Relaxed structures from a DFT study of Ni on Sc's site in ScAl7N8 (Cm)

They can include metastable forms and reference structures, such as a clean host or a free molecule. Learned potentials proposed many of the starting structures, and made any amorphous part.

A periodic cell (Al56N64NiSc7, charge +1, atomic moments summing to 1.7 μB), relaxed in r2SCAN:
128
Lattice="-10.0372 -6.3218 -0.0035 10.0372 -6.3218 0.0035 0.0141 -6.3218 10.9645" pbc="T T T"
Sc -5.026 -9.475 0.002
N -2.936 -9.5 0.004
N 1.979 -9.481 0.01
N -8.136 -6.327 0.01
Al -4.979 -6.323 0.026
N -3.033 -6.322 0.019
Sc -0.016 -6.322 -0.001
Al 5.021 -6.321 0.023
N 6.963 -6.321 0.016
Sc -5.027 -3.168 0.002
N 1.98 -3.166 0.01
N -2.934 -3.142 0.006
Ni 0.002 -0.002 0.003
Al -2.464 -11.086 0.92
N -0.517 -11.071 0.921
Al -2.458 -7.925 0.943
Al 2.544 -7.885 0.946
Al 7.572 -7.877 0.924
Al 2.545 -4.76 0.946
Al -2.457 -4.718 0.944
N -0.512 -1.573 0.921
Al 2.495 -11.052 0.96
N -0.577 -8.028 0.977
Al -7.54 -7.917 0.957
N -5.656 -7.787 0.972
N 4.427 -7.816 0.984
N -5.657 -4.858 0.97
N 4.427 -4.827 0.984
N -0.577 -4.616 0.977
N -3.064 -11.084 2.734
Al 0.039 -11.075 2.744
Al -9.996 -7.891 2.743
Al -5.006 -7.879 2.74
N -3.093 -7.889 2.741
Al 0.034 -7.927 2.74
Al 5.053 -7.883 2.74
N 6.974 -7.881 2.737
Al -5.007 -4.765 2.739
N -3.093 -4.755 2.741
Al 5.053 -4.761 2.741
Al 0.034 -4.716 2.74
N 1.935 -11.048 2.763
N -8.101 -7.919 2.76
N 1.938 -7.917 2.756
N 1.939 -4.727 2.757
N -0.631 -9.503 3.511
N -5.65 -6.322 3.544
N 4.401 -6.322 3.54
N -0.631 -3.14 3.511
Al 2.51 -12.644 3.649
Al -2.517 -9.485 3.625
Al 7.52 -9.481 3.628
Al -2.445 -6.322 3.648
Al 2.514 -6.322 3.638
Al -2.436 -12.643 3.657
N -0.52 -12.644 3.665
Al -7.455 -9.489 3.66
N -5.536 -9.484 3.657
Al 2.581 -9.477 3.662
N 4.502 -9.482 3.659
N -0.523 -6.322 3.657
N -2.95 -12.643 5.476
Al 0.042 -12.644 5.514
N 1.995 -12.644 5.5
Sc 5.019 -12.644 5.481
N -7.98 -9.484 5.477
Al -4.974 -9.483 5.509
N -3.016 -9.477 5.491
Sc -0.019 -9.476 5.472
N 2.057 -9.482 5.479
Al 5.063 -9.482 5.512
N 7.021 -9.488 5.494
Sc 10.019 -9.489 5.475
N -2.945 -6.322 5.474
Al 0.04 -6.322 5.517
N 1.993 -6.322 5.496
Sc 5.013 -6.322 5.481
Al -2.466 -14.209 6.424
Al 2.559 -14.241 6.427
Al -2.466 -11.078 6.424
Al 7.579 -11.085 6.433
Al -7.482 -11.046 6.419
Al 2.559 -11.046 6.426
Al -2.459 -7.88 6.429
Al 2.555 -7.92 6.422
N -0.58 -14.134 6.467
N -0.58 -11.153 6.466
N -5.599 -10.968 6.472
N 4.447 -10.967 6.473
N -5.59 -7.998 6.47
N 4.438 -7.997 6.474
N -0.573 -7.797 6.503
N -0.573 -4.846 6.503
N -3.08 -14.234 8.242
Al 0.043 -14.202 8.224
N 1.949 -14.213 8.237
N -8.089 -11.072 8.238
N -3.081 -11.053 8.243
Al 0.044 -11.086 8.223
N 1.95 -11.076 8.236
Al 5.065 -11.051 8.233
N 6.985 -11.061 8.25
Al -4.993 -11.043 8.233
Al -4.973 -7.913 8.23
N -3.052 -7.904 8.247
N 1.949 -7.896 8.24
Al 5.045 -7.922 8.236
Al -9.986 -11.066 8.256
Al 0.052 -7.9 8.26
N -0.616 -12.644 9.028
N -5.627 -9.475 9.034
N 4.41 -9.49 9.037
Al -2.429 -15.803 9.136
N -0.515 -15.797 9.137
Al 2.527 -15.797 9.121
Al -7.499 -12.646 9.113
Al -2.498 -12.644 9.123
Al 2.584 -12.644 9.136
N 4.5 -12.643 9.141
Al -2.429 -9.484 9.136
N -0.514 -9.491 9.137
Al 2.528 -9.492 9.12
N -5.577 -12.644 9.167
Al 7.541 -12.643 9.164
N -0.55 -6.322 9.151
Al 0.057 -15.821 10.958
N 2.069 -12.644 10.962
Al 0.06 -9.469 10.958

A periodic cell (Al56N64NiSc7, charge +3), relaxed in r2SCAN:
128
Lattice="-10.0372 -6.3218 -0.0035 10.0372 -6.3218 0.0035 0.0141 -6.3218 10.9645" pbc="T T T"
Sc -5.019 -9.475 0.001
N -2.92 -9.51 0.006
N 1.984 -9.487 0.008
Ni -10.005 -6.324 -0.004
N -8.155 -6.322 0.003
Al -4.96 -6.322 0.024
N -3.011 -6.322 0.019
Sc -0.018 -6.322 0.006
Al 4.988 -6.321 0.021
N 6.93 -6.322 0.015
Sc -5.023 -3.166 0.001
N 1.981 -3.156 0.008
N -2.922 -3.134 0.007
N -0.523 -11.154 0.884
Al -2.53 -11.1 0.922
Al -2.454 -7.931 0.947
Al 2.545 -7.882 0.949
Al 7.506 -7.866 0.926
Al 2.544 -4.76 0.949
Al -2.456 -4.713 0.947
N -0.527 -1.492 0.884
Al 2.523 -11.031 0.972
N -0.568 -8.051 0.976
Al -7.515 -7.935 0.968
N -5.647 -7.784 0.97
N 4.424 -7.82 0.985
N -5.645 -4.859 0.969
N 4.424 -4.82 0.983
N -0.57 -4.594 0.977
N -3.067 -11.09 2.735
Al -4.997 -7.88 2.745
N -3.085 -7.892 2.739
Al 0.047 -7.929 2.74
Al 5.042 -7.881 2.745
N 6.971 -7.877 2.74
Al -4.997 -4.763 2.744
N -3.084 -4.753 2.74
Al 5.042 -4.762 2.744
Al 0.047 -4.716 2.741
Al 0.064 -14.192 2.779
Al 0.065 -11.096 2.779
N 1.942 -11.052 2.759
N -8.096 -7.914 2.756
N 1.942 -7.918 2.757
N 1.942 -4.726 2.757
N -0.632 -9.522 3.482
N -5.638 -6.322 3.541
N 4.398 -6.321 3.543
N -0.631 -3.123 3.483
Al -2.525 -9.489 3.62
Al 7.512 -9.478 3.625
Al 2.513 -6.322 3.642
Al -2.443 -12.644 3.667
N -0.522 -12.644 3.668
Al 2.53 -12.644 3.653
Al -7.452 -9.493 3.665
N -5.532 -9.482 3.657
Al 2.586 -9.473 3.669
N 4.505 -9.482 3.661
Al -2.446 -6.322 3.65
N -0.521 -6.322 3.66
N -2.947 -12.644 5.482
Al 0.053 -12.644 5.522
N 1.999 -12.644 5.496
Sc 5.021 -12.643 5.485
N -7.996 -9.483 5.476
Al -4.966 -9.481 5.508
N -2.998 -9.478 5.491
Sc -0.034 -9.47 5.468
N 2.041 -9.483 5.479
Al 5.071 -9.484 5.511
N 7.038 -9.488 5.495
Sc 10.004 -9.495 5.473
N -2.939 -6.322 5.477
Al 0.056 -6.322 5.522
N 1.998 -6.322 5.5
Sc 5.015 -6.321 5.483
Al -2.459 -14.206 6.426
Al 2.56 -14.243 6.424
Al -2.458 -11.081 6.426
Al 7.572 -11.088 6.436
Al -7.475 -11.042 6.412
Al 2.56 -11.044 6.424
Al -2.465 -7.877 6.432
Al 2.562 -7.924 6.415
N -0.569 -14.14 6.465
N -0.569 -11.147 6.464
N -5.594 -10.964 6.472
N 4.449 -10.964 6.473
N -5.587 -8.001 6.469
N 4.443 -8 6.475
N -0.573 -7.783 6.531
N -0.572 -4.86 6.532
N -3.073 -14.235 8.242
Al 0.053 -14.197 8.221
N 1.953 -14.214 8.237
N -8.078 -11.072 8.241
N -3.073 -11.053 8.242
Al 0.053 -11.091 8.22
N 1.953 -11.074 8.237
Al 5.056 -11.051 8.231
Al -4.983 -11.039 8.229
Al -4.981 -7.913 8.228
N 1.959 -7.894 8.244
Al 5.055 -7.926 8.232
Al 0.082 -17.351 8.261
N 6.987 -11.061 8.254
N -3.05 -7.905 8.251
Al 0.082 -7.937 8.26
N -0.604 -12.644 9.033
N -5.619 -9.476 9.035
N 4.418 -9.489 9.04
Al -2.429 -15.8 9.133
N -0.512 -15.797 9.139
Al 2.542 -15.791 9.116
Al -7.465 -12.644 9.082
Al -2.489 -12.644 9.118
Al 2.584 -12.644 9.132
N 4.5 -12.643 9.138
Al -2.43 -9.487 9.133
N -0.513 -9.492 9.139
Al 2.542 -9.496 9.117
N -5.561 -12.643 9.169
Al 7.47 -12.644 9.171
N -0.551 -6.322 9.238
Al 0.083 -15.805 10.93
Al 0.081 -9.484 10.931
N 2.067 -12.644 10.962

A periodic cell (Al56N64NiSc7, charge -2, atomic moments summing to 1 μB), relaxed in r2SCAN:
128
Lattice="-10.0372 -6.3218 -0.0035 10.0372 -6.3218 0.0035 0.0141 -6.3218 10.9645" pbc="T T T"
Al 0.021 -9.559 0.034
N 1.986 -9.481 0.014
Sc 5.002 -9.477 0.008
N -7.888 -6.324 0.001
Al -5.02 -6.322 0.03
N -3.039 -6.318 0.019
Sc -0.022 -6.313 0
N 2.053 -6.323 0.001
Al 5.034 -6.323 0.037
N 6.943 -6.324 0.017
N 2.005 -3.169 0.018
Sc 5.01 -3.172 0.008
N -2.965 -3.146 0
Al 0.044 -3.054 0.015
Al -2.391 -11.093 0.915
Al 2.51 -11.103 0.932
Al -7.513 -7.865 0.926
Al -2.463 -7.929 0.939
Al 2.531 -7.895 0.944
Al 7.609 -7.877 0.937
Al 2.536 -4.752 0.946
Al -2.458 -4.708 0.939
N -0.561 -11.017 0.965
N -0.58 -8.002 0.98
N -5.592 -7.823 0.997
N 4.41 -7.808 0.998
N -5.605 -4.824 0.995
N 4.414 -4.84 1
N -0.574 -4.623 0.977
N -0.593 -1.66 1.029
N -3.075 -11.084 2.749
Al 0.029 -11.078 2.685
Al -10.002 -7.891 2.721
Al -4.981 -7.887 2.746
Al 0.024 -7.933 2.742
Al 5.048 -7.882 2.747
Al -4.986 -4.758 2.743
Al 5.06 -4.764 2.744
Al 0.025 -4.706 2.739
N 1.948 -11.051 2.764
N -8.086 -7.917 2.762
N -3.07 -7.89 2.76
N 1.935 -7.917 2.761
N 6.948 -7.883 2.763
N -3.073 -4.753 2.759
N 1.935 -4.725 2.763
N -0.613 -9.496 3.548
N 4.386 -6.321 3.549
Al 2.513 -12.643 3.635
Al -2.492 -9.494 3.631
Al 7.538 -9.472 3.639
N -5.633 -6.323 3.552
Al 2.501 -6.32 3.642
N -0.619 -3.151 3.557
Al -2.428 -12.642 3.652
N -0.517 -12.641 3.682
Al -7.453 -9.478 3.653
N -5.531 -9.486 3.664
Al 2.576 -9.49 3.654
N 4.498 -9.482 3.667
Al -2.427 -6.321 3.658
N -0.513 -6.321 3.665
Sc 0.007 -15.798 5.484
N -2.95 -12.64 5.482
Al 0.04 -12.639 5.508
N 1.998 -12.643 5.502
N -7.955 -9.48 5.48
Al -4.97 -9.48 5.51
N -3.016 -9.477 5.5
Sc 0.001 -9.476 5.487
N 2.078 -9.483 5.481
Al 5.061 -9.482 5.511
N 7.013 -9.482 5.503
Sc -5.005 -6.32 5.484
N -2.934 -6.32 5.487
Al 0.039 -6.322 5.531
N 1.998 -6.319 5.5
Sc 5.017 -6.319 5.481
Al -2.46 -14.206 6.429
Al 2.562 -14.237 6.431
Al -2.457 -11.075 6.431
Al 7.594 -11.075 6.444
Al -7.48 -11.046 6.433
Al 2.558 -11.046 6.43
Al -2.432 -7.881 6.449
Al 2.557 -7.917 6.432
N -0.578 -14.122 6.474
N -0.576 -11.158 6.473
N -5.592 -10.965 6.467
N 4.442 -10.969 6.473
N -5.591 -7.993 6.471
N 4.447 -7.996 6.467
N -0.553 -7.81 6.501
N -0.563 -4.821 6.476
Al -4.987 -14.238 8.231
N -3.075 -14.237 8.236
Al 0.032 -14.205 8.238
N 1.944 -14.209 8.238
N -8.084 -11.073 8.233
Al 0.03 -11.074 8.236
N 1.944 -11.075 8.239
Al -4.987 -11.044 8.233
N -3.078 -11.044 8.237
Al 5.057 -11.044 8.237
N 6.955 -11.045 8.242
Al -4.977 -7.915 8.236
N -3.077 -7.908 8.245
N 1.97 -7.892 8.228
Al -9.998 -11.089 8.274
Al 0.054 -7.842 8.335
N -0.628 -12.641 9.024
N -5.64 -9.478 9.025
N 4.402 -9.482 9.029
N -0.639 -6.282 9.014
Al -2.428 -15.807 9.143
N -0.517 -15.788 9.139
Al 2.51 -15.81 9.131
N -5.527 -12.641 9.132
Al -2.513 -12.64 9.126
Al 2.577 -12.641 9.143
N 4.487 -12.641 9.145
Al -2.429 -9.474 9.145
N -0.527 -9.5 9.135
Al 2.517 -9.474 9.131
Al -7.481 -12.647 9.171
Al 7.568 -12.631 9.163
Ni 0.161 -6.578 10.797
N -2.943 -15.816 10.961

A periodic cell (Al56N64NiSc7, atomic moments summing to 2.6 μB), relaxed in r2SCAN:
128
Lattice="-10.0372 -6.3218 -0.0035 10.0372 -6.3218 0.0035 0.0141 -6.3218 10.9645" pbc="T T T"
N -2.946 -9.499 0.003
Al 0.039 -9.522 0.012
N 1.983 -9.488 0.014
Sc 5.011 -9.481 0.006
Ni -9.99 -6.322 -0.002
N -8.037 -6.322 0.001
Al -4.978 -6.322 0.029
N -3.022 -6.322 0.02
Sc -0.024 -6.322 0.005
N 2.047 -6.322 0.002
Al 5.022 -6.322 0.031
N 6.948 -6.322 0.018
N 1.983 -3.156 0.014
Sc 5.011 -3.162 0.006
N -2.946 -3.145 0.003
Al 0.039 -3.123 0.012
Al -2.452 -11.088 0.922
N -0.549 -11.067 0.932
Al 2.525 -11.082 0.944
Al -7.512 -7.883 0.94
Al -2.462 -7.93 0.944
Al 2.537 -7.892 0.945
Al 7.585 -7.877 0.926
Al 2.537 -4.752 0.945
Al -2.463 -4.713 0.944
N -0.549 -1.577 0.932
N -0.578 -8.027 0.981
N -5.619 -7.8 0.981
N 4.416 -7.812 0.991
N -5.619 -4.843 0.98
N 4.416 -4.831 0.991
N -0.579 -4.617 0.982
N -3.074 -11.083 2.741
Al 0.038 -11.077 2.724
Al -9.999 -7.889 2.72
Al -4.993 -7.882 2.742
Al 0.031 -7.931 2.744
Al 5.049 -7.882 2.744
N 6.963 -7.883 2.745
Al -4.993 -4.762 2.742
Al 5.049 -4.762 2.744
Al 0.031 -4.713 2.744
N 1.942 -11.05 2.758
N -8.095 -7.916 2.755
N -3.08 -7.89 2.752
N 1.935 -7.919 2.759
N -3.08 -4.754 2.751
N 1.935 -4.725 2.759
N -0.626 -9.506 3.521
N -5.643 -6.322 3.546
N 4.392 -6.322 3.546
N -0.626 -3.139 3.521
Al 2.511 -12.644 3.644
Al -2.511 -9.491 3.63
Al 7.526 -9.476 3.634
Al 2.506 -6.322 3.639
Al -2.437 -12.644 3.654
N -0.522 -12.644 3.665
Al -7.456 -9.482 3.656
N -5.535 -9.482 3.66
Al 2.581 -9.483 3.659
N 4.502 -9.483 3.664
Al -2.44 -6.322 3.656
N -0.521 -6.322 3.661
N -2.95 -12.644 5.479
Al 0.04 -12.644 5.508
N 1.994 -12.644 5.502
Sc 5.02 -12.644 5.482
N -7.976 -9.484 5.479
Al -4.976 -9.483 5.51
N -3.017 -9.479 5.496
Sc -0.013 -9.475 5.476
N 2.062 -9.482 5.482
Al 5.062 -9.482 5.514
N 7.02 -9.486 5.5
N -2.944 -6.322 5.482
Al 0.04 -6.322 5.521
N 1.992 -6.322 5.5
Sc 5.012 -6.322 5.482
Sc -0.013 -3.169 5.476
Al -2.461 -14.209 6.427
Al 2.558 -14.242 6.43
Al -2.461 -11.078 6.427
Al 7.581 -11.083 6.441
Al -7.482 -11.048 6.428
Al 2.558 -11.046 6.43
Al -2.457 -7.882 6.437
Al 2.556 -7.918 6.431
N -0.575 -14.134 6.469
N -0.575 -11.153 6.469
N -5.596 -10.968 6.473
N 4.445 -10.968 6.475
N -5.592 -7.997 6.471
N 4.441 -7.997 6.475
N -0.572 -7.798 6.505
N -0.571 -4.845 6.504
Al -4.987 -14.241 8.234
N -3.074 -14.238 8.24
Al 0.039 -14.208 8.231
N 1.946 -14.211 8.24
N -8.086 -11.076 8.24
Al 0.039 -11.079 8.231
N 1.946 -11.076 8.24
Al -4.987 -11.045 8.235
N -3.074 -11.049 8.24
Al 5.06 -11.049 8.237
Al -4.977 -7.915 8.234
N -3.063 -7.906 8.248
N 1.951 -7.889 8.243
Al -9.99 -11.086 8.271
N 6.974 -11.06 8.251
Al 0.048 -7.879 8.275
N -0.617 -12.644 9.029
N -5.632 -9.479 9.031
N 4.405 -9.486 9.035
Al -2.429 -15.808 9.141
N -0.514 -15.801 9.143
Al 2.521 -15.803 9.125
Al -7.474 -12.644 9.146
Al -2.501 -12.644 9.123
Al 2.58 -12.644 9.141
N 4.493 -12.643 9.144
Al -2.428 -9.479 9.141
N -0.514 -9.487 9.144
Al 2.521 -9.484 9.125
N -0.58 -6.322 9.145
N -5.545 -12.643 9.156
Al 7.551 -12.644 9.169

A periodic cell (Al56N64NiSc7, charge +2, atomic moments summing to 0.9 μB), relaxed in r2SCAN:
128
Lattice="-10.0372 -6.3218 -0.0035 10.0372 -6.3218 0.0035 0.0141 -6.3218 10.9645" pbc="T T T"
Sc -5.021 -9.474 0.008
N -2.926 -9.515 0.01
N 1.981 -9.49 0.012
Sc 5.013 -9.489 0.011
N -8.159 -6.321 -0.003
Al -4.977 -6.322 0.03
N -3.022 -6.322 0.021
Sc -0.021 -6.322 0.02
Al 5.001 -6.321 0.024
N 6.946 -6.321 0.012
N 1.979 -3.154 0.011
N -2.928 -3.129 0.01
Al -2.507 -11.102 0.933
N -0.523 -11.149 0.931
Al -2.458 -7.935 0.948
Al 2.538 -7.885 0.95
Al 7.528 -7.864 0.936
Al 2.538 -4.757 0.949
Al -2.459 -4.709 0.948
N -0.526 -1.493 0.927
Al 2.506 -11.048 0.97
N -0.573 -8.053 0.976
Al -7.532 -7.917 0.966
N -5.655 -7.789 0.975
N 4.42 -7.817 0.987
N -5.654 -4.855 0.974
N 4.42 -4.824 0.986
N -0.574 -4.59 0.976
N -3.074 -11.089 2.743
Al -5.001 -7.88 2.745
N -3.088 -7.894 2.744
Al 0.039 -7.935 2.743
Al 5.041 -7.88 2.748
N 6.963 -7.877 2.746
Al -5.001 -4.764 2.745
N -3.088 -4.751 2.743
Al 5.041 -4.762 2.748
Al 0.039 -4.708 2.742
Al 0.049 -14.195 2.776
Al 0.05 -11.09 2.779
N 1.937 -11.052 2.768
N -8.102 -7.912 2.763
N 1.939 -7.919 2.759
N 1.938 -4.723 2.759
N -0.634 -9.515 3.503
N -5.645 -6.322 3.545
N 4.389 -6.321 3.544
N -0.634 -3.127 3.502
Al -2.523 -9.491 3.631
Al 7.514 -9.476 3.634
N -0.526 -6.322 3.648
Al 2.505 -6.321 3.642
Al -2.444 -12.644 3.671
N -0.526 -12.643 3.685
Al 2.518 -12.643 3.658
Al -7.459 -9.488 3.666
N -5.54 -9.482 3.657
Al 2.579 -9.476 3.67
N 4.498 -9.482 3.66
Al -2.449 -6.322 3.651
N -2.955 -12.644 5.487
Al 0.042 -12.644 5.532
N 1.992 -12.644 5.506
Sc 5.017 -12.644 5.485
N -7.991 -9.48 5.48
Al -4.974 -9.48 5.509
N -3.014 -9.483 5.498
Sc -0.029 -9.475 5.471
N 2.047 -9.486 5.484
Al 5.063 -9.485 5.513
N 7.024 -9.483 5.5
Sc 10.008 -9.492 5.474
N -2.944 -6.322 5.479
Al 0.046 -6.323 5.511
N 1.993 -6.322 5.5
Sc 5.008 -6.322 5.484
Al -2.463 -14.206 6.433
Al 2.559 -14.241 6.431
Al -2.463 -11.082 6.433
Al 7.576 -11.084 6.433
Al -7.481 -11.043 6.415
Al 2.559 -11.047 6.431
Al -2.461 -7.882 6.43
Al 2.557 -7.923 6.418
N -0.575 -14.141 6.477
N -0.575 -11.148 6.476
N -5.598 -10.965 6.474
N 4.447 -10.967 6.476
N -5.591 -7.999 6.473
N 4.44 -8 6.476
N -0.574 -7.793 6.505
N -0.573 -4.852 6.506
N -3.08 -14.239 8.25
Al 0.044 -14.204 8.233
N 1.946 -14.213 8.242
Al -9.969 -11.054 8.243
N -8.083 -11.071 8.236
Al 0.044 -11.085 8.232
N 1.947 -11.076 8.242
Al 5.058 -11.052 8.235
Al -4.992 -11.042 8.235
N -3.081 -11.049 8.25
Al -4.98 -7.914 8.231
N -3.054 -7.904 8.249
Al 0.068 -7.915 8.244
N 1.955 -7.897 8.238
Al 5.046 -7.924 8.238
N 6.984 -11.063 8.252
N -0.608 -12.644 9.045
N -5.625 -9.475 9.04
N 4.413 -9.491 9.043
Al -2.428 -15.808 9.137
N -0.512 -15.81 9.143
Al 2.532 -15.796 9.12
Al -7.486 -12.645 9.097
Al -2.494 -12.644 9.121
Al 2.582 -12.644 9.136
N 4.498 -12.644 9.143
Al -2.428 -9.481 9.137
N -0.513 -9.479 9.141
Al 2.533 -9.492 9.12
N -5.57 -12.644 9.17
Al 7.512 -12.645 9.162
N -0.543 -6.325 9.17
Al 0.073 -15.828 10.946
Al 0.072 -9.459 10.945
Ni 0.015 -6.32 10.941
N 2.063 -12.643 10.964

A periodic cell (Al28N32NiSc3, charge +3), relaxed in HSE06:
64
Lattice="-5.0116 6.3218 5.4805 5.0116 6.3218 -5.4805 -5.0257 6.3218 -5.484" pbc="T T T"
Al 0.067 11.11 -8.16
N -0.613 9.542 -7.446
Al -2.496 9.51 -7.339
Al -2.452 12.645 -7.286
N -0.523 12.645 -7.253
Ni -4.972 6.323 -5.464
N -3.171 6.323 -5.466
Al -0.025 6.323 -5.466
N 1.891 6.322 -5.453
N 2.057 9.449 -5.457
Al -4.93 9.499 -5.519
N -3.012 9.504 -5.468
Sc -0.037 9.505 -5.474
Sc -5.047 12.645 -5.453
N -2.977 12.644 -5.469
Al -4.929 15.79 -5.519
N -3.012 15.785 -5.468
N -5.525 7.787 -4.612
Al 2.478 7.865 -4.558
N -5.525 17.502 -4.612
N -0.645 7.807 -4.516
Al -2.507 7.959 -4.492
N -5.587 10.904 -4.497
Al -2.468 11.107 -4.505
Al -2.468 14.181 -4.506
N -5.585 14.386 -4.496
N -0.575 11.172 -4.41
N -3.07 4.726 -2.702
Al 0.022 4.782 -2.745
N 1.953 4.769 -2.747
Al -4.945 7.857 -2.68
N -3.071 7.919 -2.702
Al 0.022 7.864 -2.745
N 1.953 7.877 -2.748
Al -4.989 11.021 -2.731
Al 0.078 11.014 -2.685
N -3.065 11.071 -2.689
N -3.065 14.218 -2.69
Al -4.989 14.269 -2.729
N -5.625 9.426 -1.966
N -0.601 6.323 -1.914
Al -7.509 9.457 -1.858
Al -7.488 12.645 -1.901
Al -2.437 3.15 -1.8
N -0.517 3.183 -1.819
Al -2.481 6.323 -1.821
Al -2.437 9.495 -1.8
N -0.517 9.463 -1.819
N -5.589 12.644 -1.826
Al -2.587 12.645 -1.77
N -0.541 12.644 -1.66
N -2.992 6.324 0.04
Sc -5.049 9.462 0.006
N -2.955 9.519 0.023
Al -4.95 6.322 0.087
Al -2.45 4.701 0.949
Al -2.449 7.945 0.949
Al -2.533 11.102 0.923
Al -7.518 11.009 0.988
N -5.656 11.16 0.964
N -5.586 7.795 1.07
N -3.06 4.739 2.768
N -3.06 7.907 2.767
Al -4.934 7.953 2.795

A periodic cell (Al28N32NiSc3, charge +2, net moment 1 μB), relaxed in HSE06:
64
Lattice="-5.0116 6.3218 5.4805 5.0116 6.3218 -5.4805 -5.0257 6.3218 -5.484" pbc="T T T"
Al 0.053 11.098 -8.183
N -0.62 9.526 -7.448
Al -2.506 9.501 -7.345
Al -2.455 12.643 -7.297
N -0.53 12.643 -7.27
Al -2.506 15.785 -7.345
N -3.141 6.321 -5.465
Al -0.008 6.321 -5.47
N 1.916 6.322 -5.477
N 2.07 9.444 -5.468
Al -4.944 9.47 -5.515
N -3.022 9.49 -5.477
Sc -0.026 9.491 -5.488
N -2.981 12.643 -5.479
Al -4.944 15.816 -5.515
N -3.022 15.797 -5.477
N -5.526 7.806 -4.566
Al 2.511 7.86 -4.559
N -5.525 17.481 -4.565
N -0.642 7.804 -4.521
Al -2.513 7.933 -4.505
N -5.588 10.905 -4.507
Al -2.47 11.093 -4.53
N -0.577 11.159 -4.457
Al -2.47 14.193 -4.53
N -5.589 14.382 -4.507
Al 0.02 4.774 -2.752
N 1.947 4.766 -2.752
Al 0.019 7.869 -2.752
N 1.947 7.877 -2.752
N -3.074 4.725 -2.706
Al -4.959 7.866 -2.702
N -3.074 7.918 -2.706
Al -4.991 11.025 -2.738
Al 0.056 11.049 -2.715
N -3.069 11.065 -2.712
N -3.069 14.222 -2.712
Al -4.991 14.262 -2.738
N -5.632 9.439 -1.967
N -0.605 6.322 -1.921
Al -7.506 12.643 -1.886
Al -2.435 3.15 -1.816
N -0.517 3.168 -1.834
Al -2.489 6.321 -1.829
Al -2.435 9.493 -1.816
N -0.517 9.475 -1.834
N -5.592 12.643 -1.829
Al -2.538 12.643 -1.809
N -0.561 12.644 -1.79
N -2.998 6.321 0.031
Sc -0.022 6.321 0.02
Sc -5.037 9.474 -0.007
N -2.941 9.521 0.013
Al -4.961 6.322 0.057
Al -2.452 4.701 0.941
Al -2.452 7.942 0.941
Al -2.5 11.105 0.921
N -5.589 7.806 1.023
Al -7.525 11.032 0.975
N -5.653 11.161 0.959
N -3.066 4.74 2.752
Al -4.956 7.916 2.766
N -3.066 7.902 2.752
Ni -4.998 6.321 5.439

A periodic cell (Al28N32NiSc3, net moment 3 μB), relaxed in HSE06:
64
Lattice="-5.0116 6.3218 5.4805 5.0116 6.3218 -5.4805 -5.0257 6.3218 -5.484" pbc="T T T"
Al 0.027 11.07 -8.237
N -0.626 9.504 -7.431
Al -2.514 9.491 -7.335
Al -2.447 12.643 -7.308
N -0.527 12.643 -7.297
Al -2.513 15.795 -7.335
Ni -4.978 6.321 -5.481
N -3.034 6.322 -5.48
Al 0.012 6.322 -5.46
N 1.937 6.321 -5.468
Al -4.984 9.457 -5.471
N -3.033 9.486 -5.472
Sc -0.02 9.489 -5.482
N 2.057 9.471 -5.48
N -2.971 12.643 -5.483
Al -4.984 15.83 -5.471
N -3.033 15.801 -5.472
N -5.565 7.897 -4.556
Al 2.564 7.886 -4.563
N -5.565 17.39 -4.556
N -0.607 7.812 -4.508
Al -2.495 7.886 -4.544
N -5.6 10.949 -4.501
Al -2.474 11.082 -4.531
N -0.584 11.158 -4.469
Al -2.474 14.204 -4.531
N -5.6 14.338 -4.501
Al -4.984 7.895 -2.757
N -3.079 4.731 -2.727
Al 0.029 4.761 -2.746
N 1.948 4.76 -2.744
N -3.079 7.912 -2.727
Al 0.029 7.882 -2.746
N 1.948 7.883 -2.743
Al -4.992 11.04 -2.735
N -3.075 11.057 -2.716
Al 0.031 11.088 -2.698
Al -4.992 14.247 -2.734
N -3.075 14.229 -2.716
N -5.637 9.461 -1.951
N -0.613 6.321 -1.933
Al -2.439 3.162 -1.827
N -0.521 3.165 -1.827
Al -2.502 6.322 -1.843
Al -2.438 9.481 -1.827
N -0.52 9.478 -1.827
Al -7.486 12.643 -1.822
N -5.565 12.643 -1.827
Al -2.497 12.643 -1.808
N -0.586 12.643 -1.811
Al -4.98 6.321 0.04
N -3.019 6.321 0.02
Sc -0.016 6.321 0.006
Sc -5.031 9.476 -0.002
N -2.954 9.493 0
Al -2.462 4.714 0.949
Al -2.462 7.929 0.949
Al -7.507 11.079 0.936
Al -2.448 11.079 0.917
N -5.595 7.807 1.011
N -5.619 11.152 0.972
N -3.074 4.751 2.761
Al -4.98 7.877 2.782
N -3.074 7.891 2.761
